Relaxed structures from a DFT study of these cases:
- dimethylbis(methylcyclopentadienyl)hafnium adsorbed on amorphous TiO2 with 4.1 OH per nm²
- the reaction O-H* + Hf(MeCp)2Me2 → O-Hf(MeCp)2Me* + CH4 (Hf(MeCp)2Me2 = dimethylbis(methylcyclopentadienyl)hafnium) on amorphous TiO2 with 4.1 OH per nm²
- the reaction Hf(MeCp)2Me2 → Hf(MeCp)2Me* + Me* (Hf(MeCp)2Me2 = dimethylbis(methylcyclopentadienyl)hafnium) on amorphous TiO2 with 4.1 OH per nm²
- the reaction O-H* + Hf(MeCp)2Me2 → O-Hf(MeCp)Me2* + MeCpH (Hf(MeCp)2Me2 = dimethylbis(methylcyclopentadienyl)hafnium) on amorphous TiO2 with 4.1 OH per nm²

They can include metastable forms and reference structures, such as a clean host or a free molecule. Learned potentials proposed many of the starting structures, and made any amorphous part.

A slab (C14H26HfO75Ti36), relaxed in r2SCAN+rVV10 with the first 47 atoms held:
152
Lattice="13 0 0 -6.5 11.2583 0 0 0 35" pbc="T T F"
O 7.145 3.862 6
O -3.152 5.491 6.403
O 4.19 3.112 6.476
O 3.922 0.177 6.751
Ti 8.773 4.061 6.781
O -2.293 8.465 6.923
O 9.6 2.466 7.042
Ti 5.65 3.967 7.07
Ti -2.344 6.75 7.476
Ti 3.905 1.723 7.724
O 5.365 5.664 7.66
Ti -2.189 10.043 7.885
O -0.652 6.258 7.987
Ti 9.406 1.253 8.396
O 8.118 4.448 8.43
O 4.618 8.38 8.356
O 4.009 11.092 8.418
O 5.609 2.754 8.466
O 7.615 0.843 8.588
O 2.293 1.978 8.579
O -0.467 9.516 8.633
O -3.709 9.711 8.83
Ti 5.281 6.845 9.042
O 4.681 0.531 9.054
O -3.212 6.684 9.059
O 7.301 7.459 9.077
O 1.489 4.777 9.332
O 6.505 10.214 9.358
Ti 4.756 9.804 9.48
Ti 6.247 1.338 9.596
Ti 8.244 5.801 9.605
Ti 0.102 5.889 9.558
Ti -5.104 9.102 9.731
O 9.808 2.031 9.946
O 3.756 6.204 9.909
Ti 1.299 1.832 10.098
Ti 0.307 9.35 10.187
O 2.165 9.78 10.227
O -0.526 1.768 10.281
O 6.402 5.481 10.282
O 0.693 7.411 10.531
Ti 2.87 4.807 10.566
O -1.097 5.112 10.661
O 4.293 3.589 10.766
O 5.373 8.192 10.752
O -0.17 11.157 10.923
O 1.778 0.325 10.963
O 6.782 2.57 11.069
Ti 10.99 1.428 11.2
O 8.903 5.045 11.156
O 1.808 3.076 11.346
O -1.394 8.991 11.27
O 4.394 10.724 11.285
Ti 5.81 4.257 11.445
O -4.394 8.758 11.434
Ti -2.451 4.953 11.838
Ti 2.659 10.128 11.962
O 1.956 5.512 12.106
O 8.759 0.72 12.159
O 10.693 3.061 12.151
Ti 1.504 7.293 12.303
Ti -2.839 8.576 12.334
O 4.683 5.576 12.368
Ti 5.073 7.49 12.356
O 3.119 8.123 12.354
O 0.927 9.36 12.428
O -2.441 6.767 12.53
Ti -0.759 10.425 12.614
Ti 2.134 0.08 12.73
Ti 7.45 1.849 12.681
O -2.713 10.614 12.737
O 6.801 6.963 12.984
O 11.921 1.2 13.069
Ti 1.882 3.39 13.213
O 6.346 3.883 13.316
O 6.24 0.751 13.463
O 5.454 8.94 13.472
O 2.168 1.636 13.603
O -5.611 10.339 13.614
O -2.174 4.76 13.788
Ti -1.444 2.997 13.88
O 0.473 6.919 13.854
O -1.181 9.153 13.943
Ti 5.397 10.787 13.867
O 0.283 3.649 13.982
H 0.21 5.992 13.976
Ti 7.308 8.336 14.015
O 3.479 10.464 13.99
O 8.389 2.597 14.124
O -3.78 8.172 14.066
O 3.274 4 14.216
Ti 4.792 4.95 14.196
Ti -2.905 6.438 14.438
O 4.349 6.669 14.676
H 7.111 0.349 14.934
O 8.566 5.59 15.019
Ti 7.508 4.149 15.062
Ti -0.403 8.321 15.331
O 10.786 2.422 15.381
O 1.408 8.829 15.373
O 7.875 0.314 15.54
O -1.616 6.866 15.563
Ti 2.705 10.009 15.618
O 5.699 11.107 15.597
O 5.903 4.69 15.678
O 6.738 8.011 15.683
H 4.143 1.798 15.777
Ti 9.071 1.851 15.788
H -3.279 10.206 15.876
H 1.823 1.241 16.064
H 6.556 11.06 16.066
Ti 5.014 7.54 16.152
O 3.963 8.963 16.438
O 8.183 3.179 16.536
H 1.965 3.378 16.553
O -0.902 9.283 16.729
C -3.96 10.476 16.673
O 9.809 0.319 16.818
C 1.796 0.426 16.77
C 4.417 1.996 16.805
H 10.779 0.273 16.858
H 6.189 0.684 17.109
H 2.891 4.76 17.119
C 2.558 3.752 17.387
C 5.503 1.419 17.5
H 8.397 7.583 17.487
H 5.347 5.627 17.56
O 4.966 6.514 17.636
H -2.9 8.026 17.579
H -1.237 9.661 17.561
C 3.732 2.878 17.687
C -4.29 9.655 17.783
C 1.048 0.377 17.974
C -3.885 8.236 17.994
H 1.907 3.852 18.259
H 0.405 1.157 18.354
Hf 3.451 0.55 18.593
C -5.189 10.388 18.59
C 5.51 1.948 18.812
C 4.428 2.846 18.923
H -3.886 7.972 19.052
H -0.591 10.295 19.349
H -1.968 9.195 19.523
H -5.612 10.044 19.522
C -1.678 10.246 19.459
H 6.205 1.689 19.596
H 4.152 3.408 19.802
H 1.863 2.089 20.422
C 2.554 1.247 20.536
H -1.868 10.662 20.468
H 1.99 0.441 21.016
H 3.326 1.572 21.241

A slab (C14H26HfO75Ti36), relaxed in r2SCAN+rVV10 with the first 47 atoms held:
152
Lattice="13 0 0 -6.5 11.2583 0 0 0 35" pbc="T T F"
O 7.145 3.862 6
O -3.152 5.491 6.403
O 4.19 3.112 6.476
O 3.922 0.177 6.751
Ti 8.773 4.061 6.781
O -2.293 8.465 6.923
O 9.6 2.466 7.042
Ti 5.65 3.967 7.07
Ti -2.344 6.75 7.476
Ti 3.905 1.723 7.724
O 5.365 5.664 7.66
Ti -2.189 10.043 7.885
O -0.652 6.258 7.987
Ti 9.406 1.253 8.396
O 8.118 4.448 8.43
O 4.618 8.38 8.356
O 4.009 11.092 8.418
O 5.609 2.754 8.466
O 7.615 0.843 8.588
O 2.293 1.978 8.579
O -0.467 9.516 8.633
O -3.709 9.711 8.83
Ti 5.281 6.845 9.042
O 4.681 0.531 9.054
O -3.212 6.684 9.059
O 7.301 7.459 9.077
O 1.489 4.777 9.332
O 6.505 10.214 9.358
Ti 4.756 9.804 9.48
Ti 6.247 1.338 9.596
Ti 8.244 5.801 9.605
Ti 0.102 5.889 9.558
Ti -5.104 9.102 9.731
O 9.808 2.031 9.946
O 3.756 6.204 9.909
Ti 1.299 1.832 10.098
Ti 0.307 9.35 10.187
O 2.165 9.78 10.227
O -0.526 1.768 10.281
O 6.402 5.481 10.282
O 0.693 7.411 10.531
Ti 2.87 4.807 10.566
O -1.097 5.112 10.661
O 4.293 3.589 10.766
O 5.373 8.192 10.752
O -0.17 11.157 10.923
O 1.778 0.325 10.963
O 6.782 2.573 11.067
Ti 10.99 1.427 11.2
O 8.904 5.049 11.157
O 1.806 3.078 11.344
O -1.383 8.986 11.291
O 4.395 10.723 11.284
Ti 5.809 4.257 11.445
O -4.403 8.741 11.43
Ti -2.449 4.952 11.839
Ti 2.659 10.13 11.961
O 1.958 5.512 12.108
O 8.758 0.717 12.16
O 10.689 3.06 12.153
Ti 1.505 7.295 12.303
Ti -2.854 8.572 12.324
O 4.685 5.579 12.371
Ti 5.076 7.493 12.359
O 3.122 8.121 12.355
O 0.932 9.355 12.429
O -2.432 6.768 12.529
Ti -0.755 10.416 12.626
Ti 2.14 0.084 12.731
Ti 7.444 1.847 12.678
O -2.715 10.592 12.738
O 6.807 6.967 12.982
O 11.921 1.201 13.062
Ti 1.883 3.395 13.213
O 6.346 3.883 13.314
O 6.232 0.759 13.459
O 5.457 8.939 13.482
O 2.178 1.642 13.593
O -5.61 10.339 13.598
O -2.168 4.761 13.789
O 0.463 6.913 13.85
Ti -1.446 2.994 13.879
Ti 5.407 10.793 13.867
O 0.282 3.647 13.976
H 0.193 5.987 13.958
Ti 7.318 8.341 14.01
O -1.137 9.213 14.015
O 3.49 10.473 13.992
O 8.384 2.592 14.124
O -3.767 8.179 14.055
O 3.27 4.007 14.227
Ti 4.791 4.952 14.198
Ti -2.902 6.439 14.433
O 4.363 6.672 14.682
H 7.103 0.336 14.949
O 8.563 5.591 15.008
Ti 7.51 4.147 15.057
Ti -0.364 8.299 15.349
O 10.779 2.422 15.378
O 1.455 8.801 15.356
O 7.875 0.301 15.544
O -1.625 6.874 15.564
Ti 2.721 10.006 15.616
H -2.957 10.779 15.597
O 5.728 11.142 15.588
O 5.9 4.674 15.679
O 6.763 8.02 15.683
Ti 9.065 1.847 15.788
H 4.583 1.859 16.065
Ti 5.04 7.554 16.146
H 6.576 11.058 16.065
H 1.841 1.507 16.291
O 4.002 8.983 16.44
C -3.695 10.751 16.386
O 8.181 3.179 16.533
H 2.665 3.645 16.642
O 9.816 0.323 16.816
H 10.788 0.284 16.849
C 1.915 0.537 16.758
O -0.792 9.205 16.81
C 4.755 1.917 17.132
H -3.43 8.703 17.2
C -3.94 9.654 17.241
H 6.401 0.454 17.458
H 5.432 5.665 17.55
O 5.029 6.541 17.642
C 2.926 3.695 17.699
H -1.225 9.428 17.651
C 1.136 0.065 17.851
C 5.716 1.182 17.865
H 3.236 4.722 17.913
C 4.022 2.732 18.034
C -4.968 9.995 18.149
H 2.024 3.506 18.288
H 0.381 0.627 18.382
Hf 3.51 0.335 18.609
H 6.912 8.273 18.739
C 5.596 1.552 19.225
C 7.453 9.105 19.197
C 4.558 2.503 19.328
H -2.245 8.85 19.471
H -0.77 9.826 19.549
C -1.863 9.872 19.549
H -4.771 8.673 19.832
H 6.755 9.647 19.834
H 6.181 1.157 20.042
H 4.215 2.976 20.234
H 1.747 1.819 20.334
C 2.349 0.912 20.45
H -2.123 10.205 20.569
H 1.663 0.113 20.752
H 3.027 1.095 21.29

A slab (C14H26HfO75Ti36), relaxed in r2SCAN+rVV10 with the first 47 atoms held:
152
Lattice="13 0 0 -6.5 11.2583 0 0 0 35" pbc="T T F"
O 7.145 3.862 6
O -3.152 5.491 6.403
O 4.19 3.112 6.476
O 3.922 0.177 6.751
Ti 8.773 4.061 6.781
O -2.293 8.465 6.923
O 9.6 2.466 7.042
Ti 5.65 3.967 7.07
Ti -2.344 6.75 7.476
Ti 3.905 1.723 7.724
O 5.365 5.664 7.66
Ti -2.189 10.043 7.885
O -0.652 6.258 7.987
Ti 9.406 1.253 8.396
O 8.118 4.448 8.43
O 4.618 8.38 8.356
O 4.009 11.092 8.418
O 5.609 2.754 8.466
O 7.615 0.843 8.588
O 2.293 1.978 8.579
O -0.467 9.516 8.633
O -3.709 9.711 8.83
Ti 5.281 6.845 9.042
O 4.681 0.531 9.054
O -3.212 6.684 9.059
O 7.301 7.459 9.077
O 1.489 4.777 9.332
O 6.505 10.214 9.358
Ti 4.756 9.804 9.48
Ti 6.247 1.338 9.596
Ti 8.244 5.801 9.605
Ti 0.102 5.889 9.558
Ti -5.104 9.102 9.731
O 9.808 2.031 9.946
O 3.756 6.204 9.909
Ti 1.299 1.832 10.098
Ti 0.307 9.35 10.187
O 2.165 9.78 10.227
O -0.526 1.768 10.281
O 6.402 5.481 10.282
O 0.693 7.411 10.531
Ti 2.87 4.807 10.566
O -1.097 5.112 10.661
O 4.293 3.589 10.766
O 5.373 8.192 10.752
O -0.17 11.157 10.923
O 1.778 0.325 10.963
O 6.77 2.563 11.092
O 8.896 5.02 11.146
Ti 10.986 1.431 11.201
O -1.395 8.985 11.237
O 1.81 3.077 11.346
O 4.401 10.72 11.287
Ti 5.806 4.257 11.446
O -4.394 8.814 11.437
Ti -2.459 4.957 11.833
Ti 2.672 10.115 11.94
O 1.965 5.52 12.099
O 8.789 0.713 12.151
O 10.698 3.066 12.15
Ti 1.505 7.294 12.27
Ti 5.054 7.494 12.348
Ti -2.813 8.581 12.332
O 4.67 5.577 12.374
O 3.127 8.132 12.351
O 0.952 9.325 12.421
O -2.502 6.762 12.506
Ti 2.144 0.042 12.717
Ti 7.443 1.783 12.674
Ti -0.737 10.323 12.686
O -2.697 10.612 12.763
O 6.779 6.982 12.963
O 11.899 1.201 13.088
Ti 1.867 3.348 13.215
O 6.312 3.893 13.332
O 6.309 0.665 13.524
O 5.404 8.957 13.485
O 2.128 1.603 13.593
O -5.645 10.34 13.602
O -2.225 4.77 13.8
O 0.413 6.883 13.775
Ti -1.458 3.03 13.881
O -1.183 8.99 13.853
Ti 5.407 10.81 13.898
O 0.266 3.679 13.955
H 0.406 5.942 14.016
O -3.844 8.191 14.04
Ti 7.272 8.354 13.994
O 8.351 2.568 14.138
O 3.472 10.53 14.057
O 3.243 3.987 14.225
Ti 4.754 4.932 14.198
Ti -3.021 6.45 14.407
O 4.335 6.659 14.695
H 7.129 0.407 15.002
Ti 7.446 4.136 15.045
O 8.436 5.614 14.977
O 10.79 2.46 15.394
Ti -0.318 8.05 15.378
O 1.252 9.067 15.409
O -1.892 6.97 15.626
O 5.799 11.145 15.642
O 7.812 0.398 15.708
O 5.833 4.605 15.702
O 6.706 8.056 15.685
Ti 2.687 10.1 15.657
Ti 9.073 1.909 15.803
H -6.281 11.043 15.939
H 2.899 0.154 15.989
Ti 4.981 7.579 16.135
H 1.755 6.485 16.232
H -4.5 9.89 16.224
H 0.238 5.535 16.385
O 8.181 3.229 16.549
C 0.691 6.525 16.472
O 3.878 8.969 16.456
H -0.371 10.088 16.668
C -4.037 10.738 16.734
H 10.838 0.341 16.81
O 9.864 0.378 16.823
O -1.01 9.372 16.797
H 5.921 1.115 17.129
H -4.274 7.557 17.101
H 1.692 0.042 17.275
H 5.369 5.652 17.446
H 0.579 6.876 17.508
O 5.01 6.539 17.609
H 3.438 1.822 17.832
H 6.806 9.441 17.89
C 5.417 0.837 18.044
H -1.851 6.914 18.044
C -3.85 7.869 18.045
Hf -2.468 9.982 18.165
H 1.068 10.04 18.339
C 4.112 1.218 18.419
C -2.581 7.523 18.552
C 7.085 9.195 18.914
C -4.51 8.699 18.993
C 5.983 0.057 19.091
H 8.113 0.283 19.062
C 0.867 10.749 19.146
H 6.396 8.418 19.255
H 6.935 10.078 19.539
C 3.84 0.653 19.684
C -2.42 8.165 19.802
C -3.617 8.882 20.074
H 1.032 10.223 20.086
C -1.499 11.206 20.1
H 2.924 0.761 20.246
H -1.556 8.096 20.446
H -3.823 9.46 20.962
H -1.376 10.676 21.032

A slab (C14H26HfO75Ti36), relaxed in r2SCAN+rVV10 with the first 47 atoms held:
152
Lattice="13 0 0 -6.5 11.2583 0 0 0 35" pbc="T T F"
O 7.145 3.862 6
O -3.152 5.491 6.403
O 4.19 3.112 6.476
O 3.922 0.177 6.751
Ti 8.773 4.061 6.781
O -2.293 8.465 6.923
O 9.6 2.466 7.042
Ti 5.65 3.967 7.07
Ti -2.344 6.75 7.476
Ti 3.905 1.723 7.724
O 5.365 5.664 7.66
Ti -2.189 10.043 7.885
O -0.652 6.258 7.987
Ti 9.406 1.253 8.396
O 8.118 4.448 8.43
O 4.618 8.38 8.356
O 4.009 11.092 8.418
O 5.609 2.754 8.466
O 7.615 0.843 8.588
O 2.293 1.978 8.579
O -0.467 9.516 8.633
O -3.709 9.711 8.83
Ti 5.281 6.845 9.042
O 4.681 0.531 9.054
O -3.212 6.684 9.059
O 7.301 7.459 9.077
O 1.489 4.777 9.332
O 6.505 10.214 9.358
Ti 4.756 9.804 9.48
Ti 6.247 1.338 9.596
Ti 8.244 5.801 9.605
Ti 0.102 5.889 9.558
Ti -5.104 9.102 9.731
O 9.808 2.031 9.946
O 3.756 6.204 9.909
Ti 1.299 1.832 10.098
Ti 0.307 9.35 10.187
O 2.165 9.78 10.227
O -0.526 1.768 10.281
O 6.402 5.481 10.282
O 0.693 7.411 10.531
Ti 2.87 4.807 10.566
O -1.097 5.112 10.661
O 4.293 3.589 10.766
O 5.373 8.192 10.752
O -0.17 11.157 10.923
O 1.778 0.325 10.963
O 6.781 2.571 11.074
Ti 10.988 1.426 11.202
O 8.902 5.039 11.154
O 1.805 3.085 11.334
O -1.39 8.988 11.26
O 4.397 10.719 11.289
Ti 5.808 4.258 11.448
O -4.39 8.779 11.437
Ti -2.452 4.953 11.837
Ti 2.662 10.123 11.958
O 8.782 0.723 12.149
O 10.698 3.06 12.15
O 1.954 5.511 12.105
Ti 1.506 7.295 12.303
Ti -2.827 8.583 12.333
O 4.688 5.58 12.375
Ti 5.081 7.492 12.358
O 3.121 8.125 12.356
O 0.931 9.358 12.432
O -2.45 6.767 12.526
Ti -0.753 10.432 12.615
Ti 2.137 0.077 12.726
Ti 7.471 1.844 12.676
O -2.701 10.626 12.731
O 6.807 6.984 12.979
O 11.908 1.195 13.088
Ti 1.874 3.404 13.2
O 6.35 3.897 13.326
O 6.277 0.739 13.452
O 5.442 8.948 13.477
O 2.163 1.646 13.566
O -5.616 10.358 13.632
O -2.191 4.76 13.788
Ti -1.451 3.001 13.885
O 0.509 6.926 13.872
O -1.197 9.126 13.916
Ti 5.38 10.785 13.887
O 0.275 3.648 13.984
H 0.284 5.993 14.018
Ti 7.311 8.359 14.016
O 3.454 10.468 14.016
O 8.394 2.59 14.134
O -3.782 8.178 14.064
O 3.268 4.013 14.19
Ti 4.788 4.952 14.206
Ti -2.926 6.44 14.428
O 4.367 6.674 14.688
H 7.057 0.41 15.042
O 8.548 5.591 15.001
Ti 7.496 4.149 15.054
H 4.257 1.845 15.345
Ti -0.456 8.31 15.332
O 10.793 2.429 15.396
O 1.317 8.89 15.466
O 7.846 0.347 15.612
O -1.635 6.857 15.566
Ti 2.675 10.028 15.643
O 5.68 11.059 15.633
O 5.905 4.694 15.695
O 6.745 8.043 15.683
H 1.278 1.676 15.787
Ti 9.072 1.866 15.801
H -3.538 10.831 15.962
H -6.441 11.228 16.035
H 5.092 0.52 16.133
Ti 5.024 7.572 16.152
C 4.808 1.57 16.254
H 5.72 2.169 16.309
O 3.92 8.96 16.442
O 8.178 3.19 16.549
H 1.956 3.881 16.543
C 1.486 1.099 16.677
C 2.394 0.012 16.769
O 9.819 0.324 16.822
H 10.793 0.258 16.816
O -1.041 9.267 16.766
H -0.551 10.003 17.148
H 3.428 4.617 17.184
C 2.609 3.928 17.419
H 5.461 5.691 17.502
H -0.133 3.171 17.572
O 5.051 6.558 17.642
H 6.882 0.585 17.931
C 0.964 1.37 17.973
Hf 3.446 1.927 18.004
C -4.027 10.893 18.124
H 2.039 4.404 18.224
H -1.081 1.885 18.313
C -0.097 2.366 18.305
H 6.296 3.328 18.379
H -3.415 10.094 18.516
C 1.588 0.469 18.862
C 6.574 0.465 18.973
C 5.568 2.86 19.026
H -0.303 10.709 19.127
H 0.057 2.805 19.292
C 5.553 1.481 19.363
H 7.475 0.568 19.584
H 4.224 4.538 19.593
C 4.48 3.493 19.665
H 1.409 0.417 19.926
C 4.435 1.268 20.199
C 3.761 2.504 20.378
H 4.146 0.317 20.624
H 2.87 2.665 20.967

A slab (C14H26HfO75Ti36), relaxed in r2SCAN+rVV10 with the first 47 atoms held:
152
Lattice="13 0 0 -6.5 11.2583 0 0 0 35" pbc="T T F"
O 7.145 3.862 6
O -3.152 5.491 6.403
O 4.19 3.112 6.476
O 3.922 0.177 6.751
Ti 8.773 4.061 6.781
O -2.293 8.465 6.923
O 9.6 2.466 7.042
Ti 5.65 3.967 7.07
Ti -2.344 6.75 7.476
Ti 3.905 1.723 7.724
O 5.365 5.664 7.66
Ti -2.189 10.043 7.885
O -0.652 6.258 7.987
Ti 9.406 1.253 8.396
O 8.118 4.448 8.43
O 4.618 8.38 8.356
O 4.009 11.092 8.418
O 5.609 2.754 8.466
O 7.615 0.843 8.588
O 2.293 1.978 8.579
O -0.467 9.516 8.633
O -3.709 9.711 8.83
Ti 5.281 6.845 9.042
O 4.681 0.531 9.054
O -3.212 6.684 9.059
O 7.301 7.459 9.077
O 1.489 4.777 9.332
O 6.505 10.214 9.358
Ti 4.756 9.804 9.48
Ti 6.247 1.338 9.596
Ti 8.244 5.801 9.605
Ti 0.102 5.889 9.558
Ti -5.104 9.102 9.731
O 9.808 2.031 9.946
O 3.756 6.204 9.909
Ti 1.299 1.832 10.098
Ti 0.307 9.35 10.187
O 2.165 9.78 10.227
O -0.526 1.768 10.281
O 6.402 5.481 10.282
O 0.693 7.411 10.531
Ti 2.87 4.807 10.566
O -1.097 5.112 10.661
O 4.293 3.589 10.766
O 5.373 8.192 10.752
O -0.17 11.157 10.923
O 1.778 0.325 10.963
O 6.774 2.567 11.088
Ti 10.989 1.421 11.192
O 8.897 5.031 11.152
O 1.804 3.081 11.344
O -1.389 8.984 11.255
O 4.388 10.724 11.272
Ti 5.805 4.261 11.449
O -4.395 8.77 11.432
Ti -2.458 4.955 11.832
Ti 2.669 10.117 11.952
O 10.698 3.057 12.138
O 1.961 5.517 12.097
O 8.776 0.715 12.164
Ti 1.505 7.296 12.296
Ti -2.826 8.584 12.319
O 4.683 5.597 12.368
Ti 5.07 7.509 12.361
O 3.126 8.138 12.368
O 0.937 9.344 12.416
O -2.467 6.766 12.51
Ti -0.738 10.391 12.647
Ti 2.161 0.094 12.729
Ti 7.453 1.818 12.685
O -2.69 10.609 12.743
O 6.793 7.005 12.994
O 11.938 1.191 13.067
Ti 1.872 3.398 13.215
O 6.319 3.913 13.327
O 5.453 9.011 13.442
O 6.268 0.712 13.487
O 2.17 1.652 13.594
O -5.582 10.363 13.621
O -2.224 4.753 13.793
O 0.476 6.89 13.829
Ti -1.452 3.006 13.855
H 0.263 5.949 13.942
O -1.157 9.076 13.923
Ti 5.414 10.823 13.915
O 0.265 3.684 13.967
O -3.794 8.205 14.048
Ti 7.319 8.394 13.994
O 3.487 10.518 14.037
O 8.348 2.595 14.142
O 3.247 4.046 14.214
Ti 4.78 4.958 14.198
Ti -2.971 6.45 14.405
O 4.4 6.708 14.67
O 8.482 5.635 14.998
H 7.071 0.374 15.067
Ti 7.48 4.16 15.059
O 10.781 2.368 15.322
O 1.361 8.966 15.324
Ti -0.371 8.266 15.37
O 7.854 0.372 15.648
O -1.746 6.905 15.556
Ti 2.697 10.085 15.643
O 5.862 4.642 15.699
O 6.723 8.211 15.694
O 5.791 11.114 15.671
Ti 9.062 1.888 15.815
Ti 5.025 7.607 16.133
H 6.285 10.401 16.105
H 0.593 6.016 16.231
O 8.211 3.249 16.547
H -1.311 4.612 16.542
O 3.92 8.975 16.475
O -0.98 9.327 16.716
O 9.837 0.375 16.845
H 2.238 3.572 16.777
H 10.808 0.367 16.879
H -1.921 9.457 16.867
H 0.139 2.408 17.101
H 1.681 7.147 17.127
C 0.764 6.56 17.162
H 5.442 5.658 17.38
C -1.13 4.19 17.518
H -0.092 7.172 17.464
O 5.102 6.544 17.591
H 3.439 4.438 17.74
C -0.371 3.037 17.814
C 2.532 3.828 17.801
H -2.334 6.658 18.089
H 2.806 2.887 18.292
C -1.635 4.731 18.729
H 9.411 5.588 18.697
Hf 0.884 4.969 18.791
C -2.552 5.905 18.848
C -0.38 2.867 19.219
H 3.467 6.8 19.213
H 1.098 7.99 19.682
H 0.125 2.087 19.769
C -1.172 3.901 19.776
H 4.526 4.344 19.783
H -2.489 6.369 19.833
C 2.676 6.428 19.848
C 1.428 7.047 20.09
C 2.716 5.2 20.55
C 3.89 4.288 20.666
H 3.584 3.249 20.803
H -1.382 4.042 20.825
C 0.672 6.194 20.922
C 1.463 5.045 21.195
H -0.326 6.382 21.287
H 4.498 4.571 21.53
H 1.178 4.21 21.819

A slab (C14H26HfO75Ti36), relaxed in r2SCAN+rVV10 with the first 47 atoms held:
152
Lattice="13 0 0 -6.5 11.2583 0 0 0 35" pbc="T T F"
O 7.145 3.862 6
O -3.152 5.491 6.403
O 4.19 3.112 6.476
O 3.922 0.177 6.751
Ti 8.773 4.061 6.781
O -2.293 8.465 6.923
O 9.6 2.466 7.042
Ti 5.65 3.967 7.07
Ti -2.344 6.75 7.476
Ti 3.905 1.723 7.724
O 5.365 5.664 7.66
Ti -2.189 10.043 7.885
O -0.652 6.258 7.987
Ti 9.406 1.253 8.396
O 8.118 4.448 8.43
O 4.618 8.38 8.356
O 4.009 11.092 8.418
O 5.609 2.754 8.466
O 7.615 0.843 8.588
O 2.293 1.978 8.579
O -0.467 9.516 8.633
O -3.709 9.711 8.83
Ti 5.281 6.845 9.042
O 4.681 0.531 9.054
O -3.212 6.684 9.059
O 7.301 7.459 9.077
O 1.489 4.777 9.332
O 6.505 10.214 9.358
Ti 4.756 9.804 9.48
Ti 6.247 1.338 9.596
Ti 8.244 5.801 9.605
Ti 0.102 5.889 9.558
Ti -5.104 9.102 9.731
O 9.808 2.031 9.946
O 3.756 6.204 9.909
Ti 1.299 1.832 10.098
Ti 0.307 9.35 10.187
O 2.165 9.78 10.227
O -0.526 1.768 10.281
O 6.402 5.481 10.282
O 0.693 7.411 10.531
Ti 2.87 4.807 10.566
O -1.097 5.112 10.661
O 4.293 3.589 10.766
O 5.373 8.192 10.752
O -0.17 11.157 10.923
O 1.778 0.325 10.963
O 6.782 2.572 11.067
Ti 10.99 1.428 11.2
O 8.903 5.047 11.157
O 1.807 3.078 11.345
O -1.387 8.987 11.281
O 4.395 10.723 11.287
Ti 5.809 4.258 11.446
O -4.397 8.747 11.429
Ti -2.45 4.952 11.838
Ti 2.658 10.128 11.961
O 1.957 5.512 12.107
O 8.757 0.717 12.158
O 10.689 3.06 12.152
Ti 1.503 7.293 12.303
Ti -2.847 8.573 12.329
O 4.682 5.577 12.371
Ti 5.074 7.49 12.357
O 3.119 8.121 12.354
O 0.929 9.357 12.428
O -2.436 6.767 12.528
Ti -0.758 10.42 12.619
Ti 2.136 0.082 12.73
Ti 7.445 1.846 12.679
O -2.714 10.602 12.735
O 6.804 6.965 12.981
O 11.923 1.202 13.063
Ti 1.882 3.391 13.214
O 6.344 3.882 13.315
O 6.233 0.755 13.461
O 5.45 8.934 13.484
O 2.172 1.638 13.597
O -5.616 10.336 13.594
O -2.171 4.761 13.788
O 0.462 6.91 13.85
Ti -1.446 2.995 13.879
Ti 5.401 10.79 13.861
O 0.282 3.646 13.979
H 0.193 5.984 13.96
Ti 7.312 8.339 14.012
O -1.159 9.186 13.983
O 3.484 10.469 13.99
O 8.384 2.593 14.123
O -3.774 8.175 14.057
O 3.27 4.001 14.228
Ti 4.789 4.949 14.199
Ti -2.907 6.437 14.434
O 4.356 6.668 14.683
H 7.101 0.34 14.946
O 8.561 5.589 15.01
Ti 7.507 4.146 15.058
Ti -0.381 8.303 15.336
O 10.779 2.42 15.377
O 1.434 8.811 15.35
O 7.871 0.305 15.544
O -1.629 6.872 15.565
Ti 2.71 10.007 15.613
H -3.005 10.788 15.593
O 5.718 11.126 15.586
O 5.898 4.675 15.68
O 6.755 8.016 15.684
Ti 9.065 1.847 15.787
H 4.51 1.882 16.029
H 6.579 11.091 16.047
Ti 5.031 7.554 16.146
H 1.795 1.515 16.296
O 3.98 8.975 16.44
C -3.735 10.762 16.39
O 8.178 3.177 16.534
H 2.587 3.646 16.636
O 9.814 0.32 16.813
H 10.785 0.278 16.841
C 1.875 0.546 16.766
O -0.823 9.228 16.782
C 4.703 1.944 17.092
H -3.449 8.72 17.214
C -3.962 9.67 17.256
H 6.361 0.491 17.394
H 5.431 5.664 17.541
O 5.022 6.537 17.64
H -1.235 9.451 17.632
C 2.878 3.717 17.684
C 5.68 1.217 17.809
C 1.113 0.078 17.873
H 3.197 4.747 17.865
C 3.983 2.761 18.004
C -4.982 10.012 18.173
H 1.994 3.542 18.302
H 0.363 0.64 18.41
Hf 3.493 0.365 18.599
H 6.926 8.279 18.782
C 5.585 1.593 19.17
C 7.452 9.126 19.231
C 4.545 2.54 19.288
H -2.268 8.904 19.51
H -0.769 9.845 19.484
C -1.859 9.918 19.541
H -4.767 8.713 19.875
H 6.744 9.664 19.86
H 6.187 1.205 19.977
H 4.217 3.017 20.199
H 1.746 1.851 20.341
C 2.355 0.948 20.452
H -2.052 10.286 20.564
H 1.679 0.146 20.766
H 3.044 1.138 21.282
